Relaxed structures from a DFT study of these cases:
- interstitial C in V (Im-3m)
- a neutral V vacancy in V (Im-3m)
- C trapped at a vacancy in V (Im-3m)
- C migration by the interstitial mechanism in V (Im-3m)

They can include metastable forms, forms that only their symmetry keeps from distorting, and reference structures, such as a clean host or a free molecule. Many lattices were held, and may come from another functional. Learned potentials proposed many of the starting structures, and made any amorphous part.

A supercell (1 C and 108 V atoms), relaxed in r2SCAN:
109
Lattice="8.9551 -8.9551 0 0 8.9551 -8.9551 8.9551 0 8.9551" pbc="T T T"
V 8.955 0.05 -8.903
V 7.025 1.495 -7.463
C 8.954 1.493 -7.461
V 4.431 4.494 -7.472
V 1.522 7.471 -7.458
V 8.957 -2.954 -5.967
V 8.958 0.05 -6.017
V 8.955 2.935 -6.018
V 2.985 5.973 -5.975
V 5.869 3.037 -5.927
V 3.085 8.9 -5.913
V 7.458 -1.496 -4.473
V 10.457 -1.504 -4.465
V 4.433 1.497 -4.469
V 7.435 1.492 -4.487
V 10.476 1.489 -4.484
V 1.481 4.483 -4.471
V 4.471 4.473 -4.474
V 7.458 4.482 -4.468
V 4.495 7.453 -4.467
V 8.954 -5.968 -2.952
V 5.971 -2.978 -2.991
V 8.956 -2.985 -2.984
V 2.979 0.014 -2.98
V 5.976 0.012 -2.992
V 8.957 -0.002 -3.014
V 11.94 0.005 -2.986
V 2.98 2.973 -2.975
V 5.977 2.971 -2.987
V 8.955 2.988 -3.016
V 11.933 2.98 -2.994
V 2.987 5.963 -2.978
V 5.976 5.962 -2.976
V 7.455 -4.466 -1.503
V 10.454 -4.474 -1.495
V 4.486 -1.489 -1.495
V 7.476 -1.498 -1.497
V 10.436 -1.498 -1.497
V 13.426 -1.495 -1.488
V 1.52 1.493 -1.479
V 4.522 1.488 -1.497
V 7.491 1.49 -1.518
V 10.418 1.497 -1.525
V 13.385 1.503 -1.506
V 4.49 4.47 -1.484
V 7.474 4.48 -1.493
V 10.431 4.489 -1.503
V 7.458 7.455 -1.495
V 14.824 -0.041 -0.05
V 2.978 -2.974 0.006
V 5.972 -2.988 0.005
V 8.955 -3.016 -0.001
V 11.936 -2.993 0.013
V 14.932 -2.981 0.015
V 3.086 -0.052 -0.04
V 6.028 -0.02 -0.007
V 8.955 -0.008 -0.007
V 11.882 -0.009 -0.019
V 3.089 3.029 -0.043
V 6.029 2.993 -0.006
V 8.951 2.995 -0.007
V 11.876 3.011 -0.024
V 8.955 6.004 -0.002
V 8.951 -6.019 0.051
V 10.884 -7.465 1.497
V 7.434 -4.486 1.49
V 10.475 -4.489 1.493
V 13.477 -4.471 1.497
V 4.525 -1.508 1.504
V 7.492 -1.527 1.498
V 10.42 -1.52 1.491
V 13.389 -1.499 1.489
V 16.39 -1.48 1.494
V 4.617 1.482 1.505
V 7.484 1.489 1.499
V 10.426 1.497 1.491
V 13.292 1.503 1.484
V 7.491 4.506 1.496
V 10.418 4.513 1.489
V 12.041 -5.928 3.038
V 5.979 -2.995 2.981
V 8.956 -3.018 2.988
V 11.934 -2.988 2.971
V 14.931 -2.977 2.973
V 6.034 -0.025 3.012
V 8.959 -0.009 2.996
V 11.881 -0.007 2.994
V 14.821 -0.044 3.031
V 6.028 2.994 3.007
V 8.955 2.994 2.996
V 11.882 3.006 2.996
V 13.48 -7.473 4.495
V 10.454 -4.469 4.483
V 13.44 -4.475 4.474
V 16.43 -4.472 4.484
V 7.48 -1.503 4.49
V 10.437 -1.494 4.481
V 13.422 -1.485 4.471
V 7.492 1.488 4.514
V 10.419 1.495 4.508
V 14.933 -8.95 5.982
V 14.926 -5.975 5.974
V 8.956 -2.985 5.971
V 11.937 -2.977 5.963
V 8.956 -0.002 6.005
V 16.389 -7.459 7.473
V 13.416 -4.468 7.454
V 10.454 -1.496 7.456
V 14.825 -5.915 8.901

A supercell (107 V atoms), relaxed in r2SCAN:
107
Lattice="8.9551 -8.9551 0 0 8.9551 -8.9551 8.9551 0 8.9551" pbc="T T T"
V 2.961 5.992 -8.954
V 7.551 1.403 -7.562
V 4.48 4.476 -7.462
V 1.405 7.547 -7.548
V 5.995 0.001 -5.996
V 2.986 2.985 -5.97
V 5.982 2.975 -5.977
V 0.002 5.993 -5.993
V 2.977 5.978 -5.979
V 2.962 8.953 -5.992
V 8.952 0.003 -5.876
V 7.449 -1.503 -4.49
V 10.461 -1.506 -4.491
V 4.478 1.494 -4.477
V 7.449 1.506 -4.486
V 10.459 1.505 -4.488
V 1.495 4.475 -4.476
V 4.48 4.476 -4.477
V 7.463 4.478 -4.477
V 4.479 7.461 -4.476
V 8.953 -5.992 -2.963
V 8.955 -2.985 -2.986
V 5.966 0.001 -2.987
V 8.955 -0.001 -2.985
V 11.938 -0.001 -2.985
V 2.978 2.974 -2.975
V 5.97 2.987 -2.985
V 8.955 2.987 -2.986
V 2.985 5.969 -2.987
V 5.981 5.979 -2.975
V 7.449 -4.491 -1.507
V 10.46 -4.49 -1.505
V 4.463 -1.504 -1.505
V 7.462 -1.485 -1.491
V 10.443 -1.491 -1.486
V 13.442 -1.505 -1.505
V 4.466 1.505 -1.504
V 7.466 1.488 -1.486
V 10.439 1.49 -1.49
V 13.443 1.507 -1.506
V 4.478 4.478 -1.494
V 7.45 4.488 -1.505
V 10.459 4.489 -1.506
V 1.391 1.403 -1.403
V 7.551 7.564 -1.401
V 8.958 -5.875 0.003
V 5.969 -2.984 -0.001
V 8.952 -2.985 -0.002
V 11.941 -2.987 0
V 14.951 -2.956 0
V 3.075 0.003 -0.002
V 5.967 -0.001 0.002
V 8.952 0 0
V 11.938 0.001 -0.001
V 14.828 -0.001 0.003
V 2.958 2.958 0
V 5.967 2.988 0
V 8.956 2.986 0.002
V 11.939 2.985 0
V 8.951 5.877 -0.003
V 10.356 -7.562 1.404
V 16.516 -1.4 1.401
V 7.451 -4.488 1.505
V 10.46 -4.487 1.504
V 13.433 -4.477 1.493
V 4.462 -1.506 1.506
V 7.468 -1.49 1.491
V 10.441 -1.488 1.487
V 13.441 -1.504 1.505
V 4.464 1.506 1.505
V 7.463 1.492 1.486
V 10.444 1.485 1.491
V 13.443 1.505 1.506
V 7.45 4.491 1.504
V 10.461 4.49 1.505
V 8.956 -5.996 2.959
V 11.93 -5.978 2.975
V 14.926 -5.968 2.986
V 5.97 -2.985 2.985
V 8.956 -2.986 2.987
V 11.942 -2.986 2.985
V 14.933 -2.973 2.974
V 5.969 0.001 2.986
V 8.952 0.002 2.986
V 11.941 -0.001 2.987
V 8.956 2.986 2.985
V 13.43 -7.461 4.476
V 10.45 -4.478 4.477
V 13.432 -4.476 4.476
V 16.418 -4.474 4.475
V 7.45 -1.504 4.489
V 10.459 -1.505 4.487
V 13.432 -1.493 4.477
V 7.449 1.507 4.491
V 10.46 1.504 4.489
V 8.956 -0.001 5.877
V 14.945 -8.952 5.993
V 11.941 -5.97 5.97
V 14.933 -5.978 5.978
V 8.954 -2.958 5.997
V 11.928 -2.975 5.977
V 14.924 -2.985 5.969
V 11.912 0 5.997
V 16.501 -7.548 7.55
V 13.43 -4.475 7.461
V 10.354 -1.403 7.562
V 14.946 -5.991 8.953

A supercell (1 C and 107 V atoms), relaxed in r2SCAN:
108
Lattice="8.9551 -8.9551 0 0 8.9551 -8.9551 8.9551 0 8.9551" pbc="T T T"
V 7.493 1.428 -7.487
V 4.471 4.464 -7.458
V 1.431 7.493 -7.491
V 8.892 -0.069 -6.039
V 5.98 2.948 -5.966
V 2.955 5.973 -5.972
V 5.951 5.944 -5.943
V 10.45 1.5 -4.57
V 10.436 -1.462 -4.533
V 4.513 1.478 -4.508
V 7.497 1.474 -4.527
V 1.481 4.51 -4.509
V 4.489 4.48 -4.479
V 7.467 4.461 -4.46
V 4.471 7.459 -4.463
V 7.432 -1.525 -4.42
V 3.067 3.067 -3.067
V 8.963 -2.946 -2.986
V 11.954 -2.92 -2.996
V 3.01 0.029 -3.019
V 6.004 0.005 -2.976
V 9.008 0.048 -3.038
V 11.993 0.054 -3.039
V 0.019 3.018 -3.017
V 6.035 2.985 -2.985
V 9.007 3.038 -3.036
V 5.944 -3.003 -2.909
V 5.98 5.967 -2.947
V 10.507 -4.386 -1.565
V 1.629 1.634 -1.633
V 4.562 1.553 -1.553
V 10.515 1.569 -1.567
V 7.488 -4.451 -1.474
V 4.5 -1.465 -1.471
V 7.495 -1.457 -1.484
V 13.492 -1.465 -1.479
V 10.48 -1.403 -1.531
V 7.547 1.518 -1.516
V 13.527 1.496 -1.495
V 4.513 4.508 -1.478
V 7.497 4.528 -1.474
V 10.45 4.572 -1.499
V 7.493 7.488 -1.427
V 9.008 -5.823 -0.051
V 3.128 0.054 -0.053
V 11.995 0.055 -0.054
V 11.994 3.041 -0.052
V 6.058 -6.023 0.003
V 5.958 -2.995 0.04
V 2.938 -2.901 0.005
V 8.958 -2.949 -0.015
V 11.936 -2.942 -0.018
V 5.998 0.003 -0.001
V 8.99 0.043 -0.041
V 3.01 3.019 -0.029
V 6.003 2.977 -0.004
V 9.007 3.041 -0.047
V 14.878 -3.038 0.075
V 15.002 -0.069 0.07
V 8.892 6.042 0.07
C 17.511 -0.396 0.397
V 10.115 -7.793 0.961
V 10.436 -1.444 1.444
V 10.48 1.532 1.404
V 7.432 -4.507 1.522
V 13.369 -4.534 1.522
V 10.424 -4.436 1.456
V 4.45 -1.524 1.526
V 7.455 -1.498 1.5
V 13.378 -1.519 1.519
V 4.5 1.472 1.466
V 7.494 1.486 1.458
V 13.492 1.48 1.465
V 7.432 4.421 1.526
V 10.436 4.535 1.463
V 16.294 -1.622 1.623
V 8.955 -6.015 2.899
V 11.871 -6.028 2.897
V 2.938 -0.005 2.903
V 11.936 0.019 2.942
V 8.963 2.987 2.947
V 11.954 2.997 2.92
V 8.917 -2.987 2.988
V 11.857 -2.99 2.991
V 17.842 -3.034 3.035
V 14.879 -0.075 3.039
V 5.958 -0.039 2.997
V 8.958 0.016 2.95
V 5.944 2.91 3.004
V 14.823 -3.08 3.081
V 10.424 -1.456 4.437
V 10.507 1.566 4.387
V 13.449 -7.476 4.459
V 10.431 -4.45 4.451
V 13.399 -4.499 4.5
V 16.378 -4.533 4.534
V 7.431 -1.521 4.508
V 13.369 -1.522 4.535
V 7.488 1.476 4.452
V 9.007 0.052 5.824
V 12.003 -5.904 5.905
V 15 -6.03 6.031
V 8.955 -2.898 6.016
V 11.871 -2.896 6.029
V 6.057 -0.002 6.024
V 13.449 -4.458 7.477
V 16.948 -7.792 7.793
V 10.115 -0.96 7.794

A supercell (1 C and 107 V atoms), relaxed in r2SCAN:
108
Lattice="8.9551 -8.9551 0 0 8.9551 -8.9551 8.9551 0 8.9551" pbc="T T T"
V 4.481 4.468 -7.466
V 1.478 7.288 -7.478
V 7.356 1.563 -7.445
V 9.024 0.052 -5.992
V 5.977 3.012 -5.953
V 5.975 -0.003 -5.939
V 3.02 5.934 -5.937
V 7.462 -1.488 -4.494
V 10.476 -1.503 -4.512
V 4.483 1.496 -4.473
V 7.483 1.499 -4.507
V 1.49 4.469 -4.475
V 4.492 4.486 -4.464
V 7.485 4.49 -4.475
V 4.489 7.484 -4.467
V 10.409 1.478 -4.429
V 8.92 -5.906 -2.99
V 5.958 -2.957 -2.998
V 8.963 -2.947 -3.007
V 3.017 -0.003 -2.981
V 5.97 0.004 -2.985
V 8.949 -0.024 -3.021
V 11.968 -0.011 -3.009
V 3.002 3.012 -2.978
V 5.974 3.001 -2.981
V 8.937 2.966 -3.024
V 3.016 5.991 -2.976
V 5.997 6.002 -2.959
V 8.967 5.962 -2.962
V 1.51 1.563 -1.6
V 10.486 4.384 -1.551
V 7.439 -4.406 -1.517
V 10.466 -4.427 -1.51
V 4.462 -1.488 -1.494
V 7.466 -1.465 -1.49
V 10.472 -1.47 -1.496
V 13.493 -1.468 -1.484
V 10.463 1.448 -1.521
V 4.449 1.499 -1.472
V 7.451 1.463 -1.505
V 13.445 1.51 -1.507
V 7.431 4.416 -1.525
V 4.481 4.49 -1.471
V 7.577 7.536 -1.379
V 5.965 -5.906 -0.035
V 8.979 -5.827 0.024
V 11.98 -2.959 -0.016
V 5.948 -2.947 0.007
V 8.937 -2.947 -0.019
V 5.935 -0.024 -0.007
V 8.961 0.002 0.005
V 11.982 -0.012 0.007
V 14.966 0.042 0.005
V 8.955 2.875 -0.001
V 11.949 2.93 -0.013
V 5.932 2.966 -0.019
V 8.967 5.601 0.011
V 11.965 5.922 -0.012
V 5.994 5.962 0.012
V 11.787 -6.05 0.059
V 2.963 0.052 0.068
C 9.006 7.575 0.051
V 9.218 -8.402 0.263
V 13.38 -4.507 1.462
V 7.445 -4.427 1.51
V 10.43 -4.326 1.474
V 4.444 -1.503 1.52
V 7.46 -1.47 1.516
V 10.458 -1.483 1.501
V 13.471 -1.491 1.499
V 16.509 -1.48 1.483
V 7.435 1.448 1.507
V 10.461 1.431 1.505
V 4.527 1.478 1.453
V 13.447 1.489 1.484
V 7.405 4.385 1.531
V 10.493 4.366 1.538
V 11.786 -6.081 2.83
V 9.014 -6.049 2.831
V 11.835 -8.899 2.878
V 14.87 -5.967 2.976
V 5.98 -2.964 3.015
V 8.94 -2.959 3.024
V 11.94 -2.989 2.985
V 14.902 -2.992 2.981
V 5.947 -0.011 3.012
V 8.963 -0.012 3.026
V 11.946 -0.013 2.99
V 8.943 2.93 2.993
V 11.94 2.95 2.984
V 8.944 5.922 3.009
V 13.379 -7.459 4.423
V 10.418 -4.507 4.424
V 13.384 -4.482 4.429
V 16.401 -4.464 4.463
V 7.472 -1.468 4.537
V 10.455 -1.491 4.515
V 13.433 -1.492 4.477
V 7.449 1.511 4.49
V 10.44 1.489 4.491
V 11.932 -5.967 5.913
V 14.897 -5.929 5.941
V 11.937 -2.992 5.946
V 14.939 -8.901 5.983
V 8.961 0.042 6.011
V 13.419 -4.465 7.445
V 16.432 -7.353 7.477
V 10.438 -1.48 7.554
